Relaxed point defects in CaZnSi3O8 (P-1)

Each is one defect in a periodic cell, named by the atoms that it adds and removes. Nearby atoms may have rearranged, and its site needn't be the most stable one. Unless it was free, the lattice is the bulk crystal's, which may come from another functional.

One interstitial Al atom (AlCa12O96Si36Zn12, charge +1), relaxed in r2SCAN:
157
Lattice="10.7997 7.2896 0.0122 10.8407 -7.2682 0.0217 2.7165 6.2948 -12.8605" pbc="T T T"
O 15.37 6.935 -12.71
O 8.192 7.003 -12.738
O 22.697 6.897 -12.642
Ca 19.043 8.117 -12.57
Ca 12.111 8.194 -12.493
O 6.305 4.409 -11.676
Si 4.908 5.165 -11.701
O 5.106 6.782 -11.651
O 13.543 4.444 -11.599
O 17.068 8.675 -11.586
O 10.055 8.531 -11.535
O 13.692 1.173 -11.428
O 8.732 2.855 -11.398
O 20.543 4.38 -11.448
Si 19.172 5.199 -11.367
Si 12.149 5.251 -11.442
Si 8.621 7.848 -11.392
Si 15.684 7.91 -11.415
O 12.308 10.392 -11.382
Si 12.21 0.48 -11.299
O 14.441 8.979 -11.311
O 11.076 1.619 -11.18
O 18.348 1.715 -11.079
O 15.867 2.425 -11.005
O 10.965 4.258 -10.941
O 17.859 4.301 -10.912
O 3.838 4.372 -10.752
Si 10.168 2.88 -10.664
Al 15.273 0.699 -10.563
O 12.229 6.602 -10.587
O 19.221 6.617 -10.607
Si 13.739 10.309 -10.626
Si 17.372 2.826 -10.461
Zn 6.869 2.914 -10.52
Zn 10.476 10.154 -10.494
Zn 13.967 3.04 -10.439
O 8.556 6.738 -10.217
O 15.701 6.869 -10.189
O 12.249 -0.571 -10.096
O 9.977 2.735 -9.073
O 13.562 10.013 -9.053
O 17.282 2.746 -8.853
O 6.339 2.939 -8.688
Zn 11.7 6.612 -8.745
Zn 18.849 6.63 -8.739
O 20.86 2.843 -8.623
O 13.59 2.876 -8.61
Si 8.43 6.599 -8.609
Si 15.599 6.631 -8.597
Si 12.052 -0.701 -8.483
Zn 15.304 -0.451 -8.511
O 14.756 5.271 -8.409
O 11.309 -2.112 -8.281
O 7.597 5.252 -8.34
O 11.134 0.557 -8.045
O 7.723 7.914 -7.953
O 14.874 7.947 -7.952
Si 9.946 1.64 -7.885
O 9.881 6.547 -7.914
O 17.036 6.547 -7.877
Si 20.855 4.245 -7.833
Si 6.365 4.314 -7.848
Si 13.607 4.287 -7.818
O 19.475 5.05 -7.799
Si 13.594 8.958 -7.835
O 8.53 0.932 -7.722
O 12.206 5.032 -7.713
O 4.998 5.131 -7.712
O 12.229 8.158 -7.667
O 13.421 -0.63 -7.644
Si 17.342 1.686 -7.622
O 16 0.959 -7.194
Ca 6.489 1.364 -6.732
Ca 10.156 8.601 -6.692
O 10.327 2.543 -6.574
Ca 13.884 1.419 -6.537
O 3.11 2.595 -6.525
O 17.817 2.641 -6.375
O 21.199 3.745 -6.278
O 6.777 3.767 -6.315
O 14.084 3.801 -6.311
Ca 10.455 4.937 -6.208
Ca 14.191 -2.256 -6.051
Ca 17.877 5.012 -6.091
O 8.471 5.498 -5.165
O 12.101 -1.848 -5.069
O 12.144 1.299 -5.051
O 15.822 5.451 -5.125
Si 10.707 -2.607 -4.983
O 7.282 -0.176 -4.953
O 4.88 1.28 -5.047
Si 3.496 2.069 -4.991
Si 10.745 2.061 -5.045
Si 7.11 4.689 -4.992
Si 14.454 4.663 -4.967
O 10.911 6.928 -5.002
O 9.445 -1.573 -4.86
O 19.495 1.343 -4.876
O 16.679 -1.583 -4.769
O 14.529 -0.176 -4.845
Si 18.092 2.105 -4.823
O 13.217 5.69 -4.714
O 9.564 1.097 -4.49
O 13.078 8.39 -4.478
O 16.888 1.098 -4.373
O 10.71 3.471 -4.28
Si 12.338 6.976 -4.271
Si 8.72 -0.244 -4.242
Si 15.992 -0.225 -4.172
O 3.513 3.468 -4.197
Zn 12.689 -0.284 -4.051
Zn 5.489 -0.276 -4.048
O 18.044 3.505 -4.033
Zn 9.114 6.946 -4.024
O 14.536 3.489 -3.852
O 10.652 -3.69 -3.78
O 7.208 3.621 -3.78
O 8.598 -0.405 -2.638
O 15.852 -0.416 -2.569
O 12.116 6.831 -2.646
Zn 10.091 3.218 -2.5
Zn 14.028 -3.834 -2.315
Si 14.283 3.348 -2.261
Si 10.662 -3.752 -2.185
O 12.297 -0.357 -2.172
O 5.097 -0.333 -2.167
Si 7 3.418 -2.192
Zn 17.518 3.498 -2.224
O 19.501 -0.204 -2.139
O 13.61 1.914 -1.957
O 5.996 2.192 -2.005
O 13.223 4.507 -1.877
O 9.994 -5.172 -1.724
O 10.523 4.905 -1.666
Si 11.981 5.495 -1.68
O 12.145 -3.79 -1.557
O 9.949 -2.445 -1.561
O 6.395 4.815 -1.565
Si 15.911 -1.498 -1.388
Si 8.677 -1.434 -1.406
Si 4.975 1.087 -1.413
Si 12.322 1.075 -1.427
O 3.503 1.717 -1.446
O 10.942 1.869 -1.4
O 8.4 3.206 -1.434
O 15.663 3.513 -1.435
Si 19.512 1.158 -1.299
O 14.577 -2.353 -1.207
O 7.341 -2.261 -1.183
O 18.14 1.954 -1.179
Ca 1.421 1.235 -0.839
Ca 12.511 -1.793 -0.339
Ca 8.66 5.415 -0.345
O 12.203 6.22 -0.261
Ca 5.364 -1.756 -0.223
O 16.138 -0.571 -0.058
O 9.024 -0.497 -0.098

One interstitial Al atom (AlCa12O96Si36Zn12, charge +2, atomic moments summing to 0.6 μB), loosely relaxed in r2SCAN:
157
Lattice="10.7997 7.2896 0.0122 10.8407 -7.2682 0.0217 2.7165 6.2948 -12.8605" pbc="T T T"
O 8.283 6.944 -12.745
O 15.346 6.972 -12.716
O 22.78 6.942 -12.611
Ca 19.07 8.146 -12.632
Ca 12.114 8.216 -12.502
O 13.546 4.447 -11.662
O 6.383 4.409 -11.601
Si 5.038 5.239 -11.557
O 17.097 8.657 -11.592
O 20.522 4.368 -11.47
Si 12.154 5.262 -11.473
O 10.091 8.531 -11.502
O 18.364 1.774 -11.356
O 8.782 2.838 -11.434
Si 19.176 5.232 -11.43
Si 8.642 7.869 -11.433
Si 15.701 7.919 -11.41
O 14.482 9.021 -11.28
O 12.323 10.428 -11.329
Si 12.241 0.473 -11.227
O 11.167 1.665 -11.162
O 5.241 6.805 -11.154
O 13.768 1.094 -11.142
O 17.803 4.36 -11.105
O 15.896 2.387 -10.874
O 10.971 4.284 -10.94
Si 10.202 2.89 -10.671
O 3.875 4.415 -10.688
Si 17.456 2.866 -10.614
O 12.252 6.606 -10.607
O 19.221 6.606 -10.601
Si 13.755 10.319 -10.595
Zn 6.952 2.86 -10.515
Zn 13.996 3.114 -10.459
Zn 10.466 10.172 -10.47
O 8.477 6.85 -10.193
O 15.68 6.863 -10.197
O 12.104 -0.643 -10.088
Al 15.322 0.765 -10.12
O 9.964 2.734 -9.087
O 17.701 2.83 -9.018
O 13.592 10.08 -9.008
Zn 14.785 -1.416 -8.863
Zn 11.642 6.611 -8.787
O 6.448 2.821 -8.674
Zn 18.83 6.554 -8.729
O 20.781 2.837 -8.611
O 13.552 2.894 -8.644
Si 8.371 6.578 -8.608
Si 15.567 6.635 -8.603
Si 11.901 -0.729 -8.478
O 15.851 1.083 -8.406
O 7.518 5.229 -8.422
O 14.772 5.237 -8.393
O 10.99 -2.009 -8.28
O 11.294 0.693 -7.991
O 14.796 7.921 -7.972
Si 9.984 1.67 -7.875
Si 17.295 1.695 -7.948
O 9.821 6.527 -7.913
O 17.005 6.584 -7.883
O 7.589 7.82 -7.882
Si 6.415 4.195 -7.84
Si 20.684 4.21 -7.783
Si 13.575 4.292 -7.819
Si 13.552 8.956 -7.834
O 13.3 -0.876 -7.683
O 8.645 0.829 -7.723
O 4.961 4.855 -7.657
O 19.271 4.943 -7.701
O 12.191 5.068 -7.724
O 12.162 8.19 -7.75
Ca 6.613 1.314 -6.696
Ca 13.759 1.319 -6.743
Ca 10.151 8.596 -6.71
O 10.292 2.612 -6.571
O 3.042 2.543 -6.487
O 17.281 2.465 -6.509
O 6.902 3.732 -6.318
O 21.167 3.725 -6.266
O 14.001 3.751 -6.309
Ca 10.503 5 -6.119
Ca 17.623 4.971 -6.119
Ca 14.167 -2.364 -5.954
O 15.612 5.535 -5.159
O 4.948 1.313 -5.087
O 12.119 1.324 -5.121
O 19.318 1.379 -5.088
Si 10.704 2.074 -5.051
O 8.455 5.55 -5.127
Si 10.701 -2.646 -4.961
O 12.093 -1.875 -5.047
O 7.258 -0.278 -4.968
O 14.5 -0.211 -4.998
Si 3.523 2.016 -4.982
Si 17.873 2.049 -4.993
Si 7.135 4.672 -4.985
Si 14.3 4.66 -4.967
O 10.855 7.064 -4.936
O 16.632 -1.671 -4.798
O 9.456 -1.621 -4.787
O 12.981 5.595 -4.717
O 9.523 1.065 -4.594
O 16.797 0.998 -4.407
O 13.184 8.277 -4.443
Si 8.705 -0.277 -4.263
Si 15.911 -0.319 -4.222
O 3.513 3.403 -4.162
O 10.673 3.46 -4.24
O 17.83 3.461 -4.219
Si 12.282 6.976 -4.199
Zn 5.452 -0.269 -4.067
Zn 12.654 -0.247 -4.11
Zn 9.022 7.087 -4.058
O 10.695 -3.758 -3.774
O 14.461 3.539 -3.818
O 7.238 3.597 -3.782
O 8.594 -0.34 -2.65
O 15.699 -0.484 -2.636
O 12.103 6.872 -2.575
Zn 10.179 3.368 -2.42
Zn 14.08 -3.853 -2.276
Zn 17.578 3.483 -2.331
Si 10.723 -3.72 -2.174
O 5.119 -0.308 -2.187
O 12.351 -0.271 -2.216
Si 14.311 3.43 -2.216
Si 7.038 3.452 -2.188
O 19.594 -0.148 -2.136
O 13.59 2.033 -1.888
O 6.049 2.219 -1.949
O 13.386 4.671 -1.728
O 10.079 -5.112 -1.625
O 10.005 -2.375 -1.635
O 6.409 4.864 -1.626
O 12.199 -3.721 -1.523
Si 8.7 -1.407 -1.453
O 15.742 3.506 -1.471
Si 12.112 5.629 -1.513
Si 15.907 -1.496 -1.407
Si 5.03 1.091 -1.395
Si 12.32 1.142 -1.432
O 10.919 1.892 -1.409
O 8.444 3.315 -1.418
O 10.707 4.921 -1.367
O 7.383 -2.279 -1.276
Si 19.596 1.202 -1.273
O 3.557 1.727 -1.345
O 18.212 1.989 -1.209
O 14.605 -2.377 -1.145
Ca 12.368 -5.796 -0.467
Ca 12.536 -1.691 -0.389
Ca 5.405 -1.779 -0.265
Ca 8.688 5.462 -0.309
O 1.618 -0.819 -0.157
O 9.012 -0.49 -0.121
O 16.206 -0.511 -0.129

One interstitial Mg atom (Ca12MgO96Si36Zn12, charge +2), loosely relaxed in r2SCAN:
157
Lattice="10.7997 7.2896 0.0122 10.8407 -7.2682 0.0217 2.7165 6.2948 -12.8605" pbc="T T T"
O 8.131 6.917 -12.766
O 15.538 7.011 -12.733
O 22.644 6.874 -12.601
Ca 11.947 8.161 -12.542
Ca 19.19 8.2 -12.523
O 13.589 4.729 -11.786
O 9.917 8.572 -11.585
O 17.13 8.781 -11.567
O 20.546 4.381 -11.475
Si 19.184 5.212 -11.485
Si 12.086 5.284 -11.532
O 8.729 3.063 -11.384
O 6.261 4.646 -11.421
Si 4.807 5.297 -11.367
Si 8.543 7.789 -11.439
Si 15.78 7.949 -11.404
O 12.231 10.241 -11.369
O 17.827 4.273 -11.274
O 14.455 8.897 -11.273
Si 12.027 0.442 -11.238
O 13.41 1.305 -11.225
O 18.17 1.576 -11.2
O 15.758 2.557 -11.222
O 10.73 1.416 -11.128
O 11.258 3.993 -10.948
O 14.492 11.549 -10.802
Si 17.296 2.841 -10.743
Zn 13.651 3.208 -10.734
Si 10.131 2.868 -10.624
O 12.026 6.59 -10.623
O 19.15 6.567 -10.628
Si 13.663 10.174 -10.63
Zn 6.886 3.026 -10.506
O 4.662 6.683 -10.498
Zn 10.407 10.132 -10.496
O 8.584 6.687 -10.248
O 15.826 6.864 -10.208
O 12.119 -0.687 -10.097
Mg 14.935 1.27 -9.792
O 17.322 2.868 -9.121
O 9.968 2.789 -9.021
O 13.492 9.928 -9.043
O 13.878 2.812 -8.826
Zn 11.663 6.455 -8.754
O 6.468 2.876 -8.652
Zn 18.902 6.606 -8.744
Zn 15.37 -1.012 -8.56
O 20.949 2.881 -8.598
Si 8.419 6.573 -8.646
Si 15.658 6.617 -8.62
Si 12.066 -0.678 -8.475
O 14.841 5.238 -8.441
O 7.366 5.396 -8.345
O 11.259 0.651 -8.051
O 15.951 0.904 -8.075
O 7.798 8 -8.101
O 11.394 -2.072 -8.028
Si 17.361 1.723 -7.983
O 14.859 7.89 -7.986
Si 13.734 4.178 -7.924
O 12.274 4.819 -7.865
O 9.83 6.407 -7.891
O 17.084 6.55 -7.874
Si 13.539 8.837 -7.851
O 13.553 -0.556 -7.834
Si 10.012 1.673 -7.838
Si 6.426 4.207 -7.764
Si 20.897 4.244 -7.751
O 19.516 5.044 -7.756
O 8.643 0.879 -7.701
O 12.192 8 -7.696
O 4.943 4.797 -7.517
Ca 6.597 1.327 -6.723
Ca 10.126 8.544 -6.727
O 17.534 2.593 -6.619
O 2.976 2.473 -6.526
O 10.392 2.551 -6.505
Ca 14.147 1.301 -6.363
O 14.147 3.715 -6.368
O 7.02 3.71 -6.308
O 21.153 3.661 -6.203
Ca 13.863 -2.441 -6.137
Ca 10.683 4.93 -6.084
Ca 17.813 5.012 -6.106
O 15.704 5.55 -5.201
O 19.206 1.206 -5.083
O 12.273 1.277 -5.083
O 4.953 1.393 -5.109
Si 17.83 2.01 -5.078
O 8.663 5.394 -5.06
O 11.944 -1.847 -5.018
O 7.279 -0.168 -4.976
Si 3.502 2.038 -5.008
Si 10.839 2 -4.996
Si 7.286 4.607 -4.956
Si 14.37 4.701 -5.037
Si 10.599 -2.689 -4.893
O 14.488 -0.528 -4.91
O 16.509 1.044 -4.872
O 13.023 5.629 -4.903
O 10.898 7.079 -4.944
O 9.285 -1.731 -4.763
O 6.039 5.64 -4.803
O 9.71 0.921 -4.558
O 13.231 8.269 -4.402
Si 15.975 -0.386 -4.301
Si 8.705 -0.285 -4.243
O 10.804 3.366 -4.151
O 17.773 3.365 -4.225
O 3.412 3.457 -4.248
Si 12.33 6.96 -4.22
Zn 5.455 -0.205 -4.104
Zn 12.647 -0.335 -4.022
Zn 9.095 7.007 -4.045
O 7.266 3.507 -3.776
O 14.424 3.672 -3.794
O 10.639 -3.763 -3.681
O 16.001 -0.304 -2.692
O 8.545 -0.347 -2.639
O 12.174 6.76 -2.618
Zn 13.986 -3.761 -2.356
O 4.979 -0.183 -2.26
Zn 10.329 3.369 -2.31
Zn 17.502 3.439 -2.348
Si 7.088 3.457 -2.173
Si 14.269 3.47 -2.194
Si 10.66 -3.697 -2.074
O 12.385 -0.309 -2.14
O 19.674 -0.175 -2.14
O 13.366 2.164 -2.01
O 6.064 2.27 -1.85
O 6.522 4.916 -1.663
O 9.716 -2.498 -1.566
O 10.164 -5.155 -1.514
O 12.144 -3.537 -1.452
Si 8.485 -1.441 -1.459
Si 16.041 -1.403 -1.506
O 15.698 3.353 -1.46
O 13.572 4.801 -1.512
O 14.701 -2.251 -1.381
O 7.101 -2.212 -1.373
Si 12.293 1.12 -1.399
Si 4.948 1.179 -1.407
O 8.509 3.335 -1.428
Si 12.227 5.729 -1.375
Si 19.63 1.176 -1.281
O 10.843 1.768 -1.311
O 3.509 1.895 -1.312
O 18.264 1.999 -1.262
O 10.887 4.895 -1.193
Ca 5.095 -1.762 -0.35
Ca 8.76 5.44 -0.282
Ca 12.822 -1.643 -0.209
O 16.262 -0.477 -0.168
Ca 12.413 -5.451 -0.123
O 1.666 -0.568 -0.066
O 8.731 -0.535 -0.106

One interstitial Mg atom (Ca12MgO96Si36Zn12), loosely relaxed in r2SCAN:
157
Lattice="10.7997 7.2896 0.0122 10.8407 -7.2682 0.0217 2.7165 6.2948 -12.8605" pbc="T T T"
O 15.423 6.878 -12.763
O 8.194 6.853 -12.743
O 22.644 6.921 -12.731
Ca 11.832 8.085 -12.661
Ca 15.594 0.853 -12.568
Ca 19.158 8.093 -12.569
O 13.517 1.363 -11.594
O 20.752 4.474 -11.597
O 9.812 8.63 -11.582
O 17.134 8.586 -11.61
O 15.858 2.976 -11.47
O 6.325 4.449 -11.499
O 13.498 4.521 -11.528
O 12.312 10.126 -11.502
Si 12.152 0.564 -11.42
O 8.668 2.886 -11.447
Si 4.921 5.21 -11.447
Si 12.075 5.235 -11.443
Si 19.324 5.17 -11.437
Si 8.459 7.798 -11.409
Si 15.769 7.787 -11.439
O 10.864 1.548 -11.252
O 17.951 1.476 -11.328
O 14.514 8.802 -11.28
O 14.517 11.496 -11.019
O 18.216 4.11 -10.861
O 10.917 4.22 -10.938
Si 17.259 2.822 -10.693
Si 10.087 2.869 -10.687
O 12.014 6.639 -10.657
Si 13.736 10.12 -10.746
Mg 10.556 10.197 -10.682
O 4.864 6.598 -10.639
O 19.31 6.55 -10.611
Zn 6.868 2.844 -10.535
Zn 14.065 2.934 -10.539
O 12.189 -0.495 -10.192
O 8.482 6.723 -10.198
O 15.821 6.712 -10.234
O 16.935 2.58 -9.115
O 9.879 2.729 -9.092
O 13.608 9.991 -9.141
Zn 19.554 2.299 -8.769
O 21.498 3.237 -8.765
Zn 11.6 6.64 -8.788
Zn 15.315 -0.68 -8.747
O 6.49 2.768 -8.664
O 13.594 2.959 -8.702
Zn 18.97 6.494 -8.736
Si 12.09 -0.496 -8.579
Si 8.347 6.546 -8.588
Si 15.675 6.608 -8.628
O 7.829 5.025 -8.328
O 14.743 5.343 -8.312
O 10.997 -1.533 -8.086
O 11.511 0.948 -8.056
O 15.01 7.99 -8.069
O 7.144 7.476 -8.005
O 13.499 -0.747 -7.868
Si 17.039 1.536 -7.857
Si 10.056 1.69 -7.874
Si 6.507 4.179 -7.882
Si 13.561 4.324 -7.865
O 5.135 5 -7.851
O 17.118 6.501 -7.909
O 9.783 6.735 -7.851
Si 13.692 8.945 -7.921
Si 20.998 4.406 -7.797
O 19.429 4.783 -7.816
O 12.137 5.054 -7.769
O 8.793 0.731 -7.685
O 12.352 8.104 -7.724
O 15.598 0.913 -7.629
Ca 6.64 1.275 -6.74
Ca 13.648 1.42 -6.712
O 17.507 2.472 -6.578
O 3.179 2.593 -6.608
O 10.254 2.622 -6.533
Ca 10.499 8.662 -6.498
O 6.802 3.68 -6.309
O 13.975 3.783 -6.335
O 21.375 3.819 -6.29
Ca 17.762 4.908 -6.169
Ca 10.412 4.997 -6.206
Ca 14.315 -2.257 -6.121
O 15.757 5.418 -5.178
O 8.394 5.503 -5.176
O 12.258 -1.807 -5.104
O 4.915 1.237 -5.125
O 19.458 1.338 -5.134
Si 3.534 2.042 -5.069
Si 18.013 2.018 -5.053
Si 10.865 -2.554 -4.967
O 7.314 -0.324 -4.999
O 12.046 1.342 -5.043
Si 10.654 2.119 -4.988
Si 7.065 4.644 -5.004
Si 14.371 4.656 -5.004
O 9.608 -1.528 -4.853
O 14.517 -0.131 -4.941
O 10.889 6.951 -4.922
O 16.576 -1.674 -4.834
O 13.15 5.696 -4.776
O 13.069 8.383 -4.634
O 16.921 0.967 -4.486
O 9.452 1.147 -4.49
Si 8.745 -0.28 -4.258
O 17.962 3.418 -4.252
Si 15.949 -0.28 -4.227
O 3.537 3.417 -4.238
O 10.652 3.526 -4.207
Si 12.35 6.992 -4.236
Zn 5.499 -0.323 -4.109
Zn 12.719 -0.212 -4.076
Zn 9.033 7.001 -4.106
O 10.838 -3.655 -3.788
O 7.155 3.594 -3.785
O 14.42 3.558 -3.818
O 8.603 -0.475 -2.662
O 15.814 -0.428 -2.624
O 12.268 6.914 -2.628
Zn 13.953 -3.878 -2.36
Zn 17.543 3.395 -2.381
Zn 10.342 3.457 -2.328
Si 10.7 -3.835 -2.189
O 5.14 -0.321 -2.239
O 12.264 -0.275 -2.232
O 19.539 -0.294 -2.208
Si 14.293 3.442 -2.21
Si 7.055 3.455 -2.182
O 9.846 -5.171 -1.95
O 6.301 2.067 -1.878
O 13.411 2.134 -1.918
O 9.972 -2.503 -1.582
O 6.262 4.754 -1.606
O 13.601 4.809 -1.637
O 12.138 -3.91 -1.475
O 15.733 3.37 -1.496
O 8.507 3.464 -1.479
Si 8.659 -1.537 -1.449
Si 15.828 -1.515 -1.428
Si 5.098 1.07 -1.426
Si 12.256 1.112 -1.417
Si 19.497 1.106 -1.411
O 3.686 1.815 -1.393
Si 12.323 5.808 -1.448
O 7.311 -2.368 -1.297
O 14.459 -2.313 -1.301
O 18.075 1.823 -1.346
O 10.841 1.852 -1.335
O 10.959 5.002 -1.297
Ca 5.249 -1.847 -0.313
Ca 12.41 -1.806 -0.334
Ca 8.921 5.504 -0.328
O 1.844 -0.569 -0.135
O 8.931 -0.591 -0.131
O 16.1 -0.612 -0.081

One interstitial Mg atom (Ca12MgO96Si36Zn12, charge +1, atomic moments summing to 0.7 μB), loosely relaxed in r2SCAN:
157
Lattice="10.7997 7.2896 0.0122 10.8407 -7.2682 0.0217 2.7165 6.2948 -12.8605" pbc="T T T"
O 8.168 6.857 -12.762
O 15.365 6.887 -12.748
O 22.642 6.916 -12.739
Ca 11.969 8.149 -12.598
Ca 18.986 8.144 -12.633
Ca 15.548 0.823 -12.532
O 13.507 4.391 -11.553
O 20.795 4.768 -11.571
O 9.875 8.573 -11.636
O 16.965 8.7 -11.616
O 6.4 4.505 -11.544
Si 12.124 5.188 -11.468
Si 19.294 5.296 -11.464
Si 8.491 7.781 -11.452
Si 12.144 0.492 -11.397
O 13.542 1.24 -11.448
O 8.671 2.83 -11.443
O 15.904 2.917 -11.39
Si 4.97 5.197 -11.418
Si 15.644 7.834 -11.434
O 7.222 8.782 -11.277
O 14.306 8.786 -11.276
O 12.279 10.453 -11.304
O 10.909 1.513 -11.158
O 10.901 4.211 -11.026
O 18.237 4.175 -10.978
O 14.705 11.418 -10.796
Si 10.101 2.854 -10.699
Si 17.353 2.869 -10.683
O 4.923 6.595 -10.624
O 12.159 6.568 -10.643
O 19.162 6.673 -10.639
Si 13.726 10.164 -10.634
Zn 6.858 2.891 -10.539
Zn 14.094 2.874 -10.491
O 12.119 -0.689 -10.226
Mg 22.026 4.414 -10.189
O 8.581 6.751 -10.202
O 15.74 6.783 -10.216
Zn 10.592 8.821 -9.832
O 9.904 2.799 -9.094
O 17.216 2.754 -9.074
O 13.452 9.976 -9.041
O 20.917 3.222 -8.93
Zn 11.631 6.637 -8.768
Zn 18.823 6.659 -8.775
Zn 15.352 -0.676 -8.744
O 6.434 2.871 -8.681
Si 12.067 -0.565 -8.579
O 13.671 2.872 -8.632
Si 8.414 6.608 -8.593
Si 15.606 6.631 -8.614
O 11.237 -1.95 -8.315
O 7.484 5.329 -8.347
O 14.791 5.279 -8.334
O 11.263 0.741 -8.126
O 7.757 8.007 -8.045
O 14.869 7.965 -8.034
O 13.502 -0.604 -7.891
Si 9.973 1.722 -7.899
Si 17.278 1.689 -7.862
Si 6.37 4.256 -7.867
Si 13.604 4.281 -7.856
O 17.042 6.597 -7.886
Si 20.794 4.355 -7.795
O 4.938 4.963 -7.788
O 12.195 5.027 -7.808
O 9.816 6.498 -7.806
Si 13.589 8.935 -7.8
O 8.632 0.89 -7.714
O 15.936 0.852 -7.683
O 19.416 5.118 -7.695
O 12.251 8.113 -7.528
Ca 6.589 1.36 -6.711
Ca 13.918 1.411 -6.659
O 10.322 2.609 -6.566
Ca 10.193 8.545 -6.566
O 3.136 2.6 -6.525
O 17.56 2.617 -6.533
O 21.226 3.733 -6.332
O 6.81 3.753 -6.337
O 13.994 3.792 -6.305
Ca 14.204 -2.285 -6.093
Ca 10.598 4.984 -6.101
Ca 17.694 5.009 -6.131
O 12.109 -1.806 -5.219
O 15.668 5.519 -5.163
O 4.94 1.333 -5.07
O 12.154 1.312 -5.147
O 8.512 5.45 -5.141
Si 10.764 -2.625 -4.997
O 7.298 -0.251 -4.985
O 14.501 -0.231 -4.961
O 19.327 1.341 -5.027
Si 3.532 2.08 -4.986
Si 10.747 2.061 -5.048
Si 17.926 2.107 -4.983
Si 7.127 4.676 -5.015
Si 14.312 4.709 -4.979
O 16.707 -1.563 -4.872
O 10.861 7.065 -4.885
O 9.484 -1.641 -4.807
O 13.023 5.691 -4.795
O 9.575 1.048 -4.571
O 16.729 1.117 -4.513
O 13.149 8.368 -4.482
Si 8.739 -0.289 -4.264
Si 15.945 -0.262 -4.249
O 10.739 3.443 -4.222
O 3.507 3.476 -4.187
O 17.9 3.502 -4.186
Si 12.314 7.028 -4.183
Zn 5.488 -0.261 -4.094
Zn 12.672 -0.261 -4.12
Zn 9.02 7.002 -4.075
O 10.865 -3.714 -3.812
O 7.121 3.609 -3.803
O 14.38 3.624 -3.788
O 15.825 -0.461 -2.656
O 8.597 -0.397 -2.66
O 12.197 6.879 -2.58
Zn 10.32 3.423 -2.374
Zn 13.927 -3.885 -2.31
Zn 17.538 3.461 -2.317
Si 10.69 -3.823 -2.203
O 5.086 -0.327 -2.237
O 12.312 -0.3 -2.249
O 19.436 -0.234 -2.208
Si 7.025 3.429 -2.204
Si 14.257 3.465 -2.186
O 9.799 -5.128 -1.927
O 6.166 2.109 -1.92
O 13.493 2.075 -1.907
O 9.986 -2.452 -1.67
O 13.456 4.747 -1.586
O 6.343 4.786 -1.569
Si 8.695 -1.476 -1.463
O 8.483 3.351 -1.518
O 15.704 3.464 -1.477
O 12.108 -3.899 -1.444
Si 15.861 -1.512 -1.435
Si 5.024 1.064 -1.434
Si 12.287 1.092 -1.442
Si 19.449 1.152 -1.386
O 3.601 1.78 -1.354
O 10.885 1.856 -1.376
Si 12.204 5.768 -1.405
O 7.351 -2.305 -1.269
O 14.518 -2.344 -1.265
O 18.037 1.886 -1.272
O 10.818 4.987 -1.296
Ca 8.703 5.462 -0.493
Ca 5.32 -1.818 -0.293
Ca 12.459 -1.823 -0.301
O 1.714 -0.639 -0.065
O 9.027 -0.554 -0.141
O 16.105 -0.541 -0.132
